Relaxed structures from a DFT study of Sb substituting for Si at the coincidence interface of B20 CoSi(001) with Ti-terminated TiN(111)

They can include metastable forms and reference structures, such as a clean host or a free molecule. Learned potentials proposed many of the starting structures, and made any amorphous part.

A slab (Co72N45SbSi71Ti60, net moment 8.6 μB), relaxed in r2SCAN with the first 54 atoms held:
249
Lattice="8.7644 0 0 -4.3822 13.1466 0 0 0 34.04" pbc="T T F"
N 2.917 3.534 12.516
N 0.014 3.611 12.501
N -1.472 6.168 12.519
N 1.44 6.208 12.533
N 4.38 0.949 12.618
N 1.45 0.997 12.553
N 7.294 0.954 12.572
N 5.823 3.569 12.569
N 4.365 6.162 12.551
N -0.006 8.824 12.609
N 2.901 8.774 12.597
N 5.819 8.817 12.614
N -1.475 11.44 12.634
N 4.403 11.509 12.608
N 1.457 11.472 12.668
Ti 7.329 2.768 13.596
Ti 2.895 5.268 13.582
Ti 2.973 10.552 13.641
Ti 0.004 0.122 13.714
Ti 2.877 0.099 13.688
Ti -0.015 5.352 13.735
Ti -1.472 7.897 13.672
Ti 5.854 0.094 13.85
Ti 4.371 2.693 13.777
Ti 1.453 2.789 13.754
Ti 5.835 5.296 13.75
Ti 1.444 7.903 13.841
Ti 4.337 7.865 13.765
Ti -2.953 10.542 13.784
Ti -0.01 10.596 13.877
Si 2.731 1.835 15.731
Co -0.924 4.048 15.664
Co 3.558 4.154 15.66
Si 2.69 6.474 15.738
Si 6.923 1.785 15.807
Si -1.687 6.347 15.753
Co -0.784 8.612 15.798
Co 3.519 8.699 15.791
Co -0.718 12.825 15.825
Co 3.406 12.785 15.813
Si -1.666 10.73 15.935
Si 2.469 10.727 15.968
Si 1.313 4.169 16.13
Si -3.056 12.839 16.119
Si 5.69 4.057 16.34
Si 5.723 8.518 16.328
Co 0.435 1.923 16.429
Co 0.453 6.366 16.543
Co 4.849 6.366 16.525
Si 1.326 8.508 16.544
Co 4.838 10.729 16.612
Si 1.307 12.811 16.645
Co 4.795 1.92 16.656
Co 0.402 10.696 16.824
Ti -0.01 0.081 6.525
Ti 2.912 0.08 6.527
Ti 5.834 0.082 6.527
Ti 1.451 2.716 6.506
Ti 4.373 2.715 6.508
Ti 7.296 2.717 6.51
Ti -0.01 5.357 6.502
Ti 2.911 5.357 6.504
Ti 5.835 5.36 6.505
Ti -1.471 7.991 6.52
Ti 1.449 7.992 6.52
Ti 4.374 7.991 6.52
Ti -2.931 10.608 6.531
Ti -0.01 10.607 6.534
Ti 2.913 10.61 6.536
N -0.01 1.831 7.635
N 2.916 1.831 7.636
N 5.833 1.831 7.638
N -1.473 4.468 7.623
N 1.453 4.468 7.624
N 4.373 4.469 7.624
N -0.011 7.105 7.639
N 2.912 7.104 7.637
N 5.833 7.106 7.642
N -1.47 9.73 7.661
N 1.451 9.73 7.662
N 4.371 9.729 7.66
N 2.91 12.35 7.658
N -2.928 12.35 7.658
N -0.009 12.35 7.66
Ti -0.012 3.582 8.833
Ti 2.917 3.58 8.838
Ti 5.832 3.575 8.835
Ti -1.471 6.214 8.845
Ti 1.453 6.214 8.834
Ti 4.37 6.211 8.841
Ti 4.373 0.946 8.862
Ti 7.293 0.949 8.858
Ti 1.454 0.953 8.853
Ti -2.93 8.847 8.875
Ti -0.011 8.845 8.874
Ti 2.909 8.843 8.872
Ti -1.464 11.472 8.884
Ti 1.45 11.469 8.883
Ti 4.373 11.471 8.874
N -0.009 0.074 10.124
N 2.921 0.064 10.126
N 5.829 0.068 10.136
N 1.457 2.704 10.092
N 4.378 2.697 10.097
N 7.291 2.704 10.094
N -0.01 5.345 10.091
N 2.914 5.334 10.084
N 5.83 5.337 10.091
N -1.475 7.966 10.121
N 1.448 7.971 10.124
N 4.372 7.966 10.118
N -2.929 10.59 10.139
N 2.908 10.589 10.141
N -0.009 10.589 10.151
Ti 0.006 1.829 11.339
Ti 1.438 4.448 11.306
Ti 4.392 4.443 11.346
Ti -1.482 4.471 11.341
Ti 2.917 1.825 11.356
Ti 5.827 1.812 11.358
Ti -0.004 7.092 11.362
Ti 2.906 7.094 11.361
Ti 5.819 7.078 11.368
Ti -1.464 9.723 11.417
Ti 1.437 9.722 11.421
Ti 4.372 9.714 11.395
Ti -2.937 12.325 11.366
Ti 0.008 12.326 11.438
Ti 2.908 12.355 11.401
Co 2.559 0.957 17.848
Co -1.782 5.375 17.844
Co 2.592 5.376 17.804
Co 7.019 0.998 17.944
Si -0.875 3.224 17.879
Si 3.455 3.244 17.884
Si -0.892 7.61 17.942
Si 3.506 7.627 17.928
Co -1.811 9.731 17.966
Co 2.616 9.761 18.011
Si -0.923 12.005 18.041
Si 3.508 11.985 18.012
Si 0.465 1.039 18.703
Si 0.473 5.404 18.676
Si 4.842 5.405 18.677
Si 4.835 1.047 18.781
Co 1.345 3.16 18.759
Co 5.739 3.175 18.787
Co 1.358 7.539 18.812
Co 5.728 7.533 18.801
Si 4.841 9.792 18.774
Si 0.469 9.779 18.858
Co -3.041 11.93 18.857
Co 1.355 11.947 18.902
Co -0.843 4.1 20.046
Co 3.521 4.1 20.038
Si 2.645 1.868 20.122
Si 7.048 1.877 20.14
Si -1.723 6.219 20.118
Si 2.662 6.223 20.113
Co -0.863 8.449 20.108
Co 3.536 8.458 20.107
Co -0.87 12.882 20.126
Co 3.544 12.88 20.123
Si -1.734 10.611 20.187
Si 2.668 10.621 20.198
Si 1.29 4.05 20.923
Si 5.668 4.05 20.926
Co 0.428 1.919 21.007
Co 4.786 1.917 21.013
Co 0.417 6.276 20.991
Co 4.795 6.272 20.987
Si 1.294 8.409 20.974
Si 5.672 8.411 20.965
Co 0.41 10.664 21.047
Co 4.802 10.666 21.039
Si -3.102 12.816 20.98
Si 1.278 12.819 20.995
Co 2.592 0.987 22.296
Co 6.973 1.004 22.277
Si -0.906 3.23 22.323
Si 3.475 3.235 22.326
Co -1.78 5.358 22.272
Co 2.6 5.36 22.271
Si -0.902 7.594 22.34
Si 3.481 7.596 22.34
Co -1.783 9.738 22.309
Co 2.6 9.741 22.313
Si 3.472 11.991 22.348
Si -0.904 11.991 22.364
Si 0.465 5.412 23.138
Si 4.847 5.41 23.136
Si 0.459 1.049 23.154
Si 4.849 1.038 23.165
Co 1.335 3.176 23.2
Co 5.719 3.176 23.199
Co 5.714 7.549 23.203
Co 1.336 7.554 23.212
Si 0.472 9.798 23.176
Si 4.847 9.8 23.171
Co 1.333 11.944 23.219
Co -3.035 11.96 23.236
Co 3.529 12.888 24.433
Co -0.85 4.104 24.473
Co 3.533 4.107 24.472
Si -1.736 6.237 24.543
Si 2.646 6.24 24.547
Co -0.84 8.477 24.484
Co 3.531 8.482 24.488
Co -0.851 12.884 24.493
Si 2.634 1.861 24.558
Si 7.015 1.853 24.581
Si -1.734 10.625 24.558
Si 2.667 10.664 24.609
Si 5.665 8.417 25.349
Co 0.378 1.9 25.386
Co 4.777 1.888 25.381
Si 1.272 4.044 25.362
Si 5.655 4.04 25.361
Co 0.395 6.267 25.369
Co 4.779 6.267 25.37
Si 1.29 8.424 25.372
Co 4.798 10.64 25.362
Co 0.391 10.652 25.386
Si -3.187 12.793 25.427
Si 1.329 12.797 25.388
Co 2.618 0.963 26.65
Co -1.752 5.336 26.645
Co 2.633 5.341 26.647
Co -1.754 9.713 26.643
Co 7.016 0.968 26.727
Co 2.647 9.701 26.678
Si 3.503 3.197 26.907
Si -0.882 7.567 26.908
Si 3.498 7.558 26.913
Si -0.906 11.963 26.904
Si -0.877 3.199 26.95
Si 0.501 1.006 27.541
Si 4.846 0.952 27.53
Co 5.681 3.137 27.492
Co 1.322 3.152 27.491
Si 0.486 5.337 27.534
Si 4.872 5.342 27.535
Co 1.301 7.503 27.498
Co 5.69 7.515 27.492
Si 0.466 9.7 27.513
Si 4.857 9.72 27.475
Co -3.066 11.899 27.538
Co 1.254 11.889 27.461
Sb 3.413 11.974 28.599
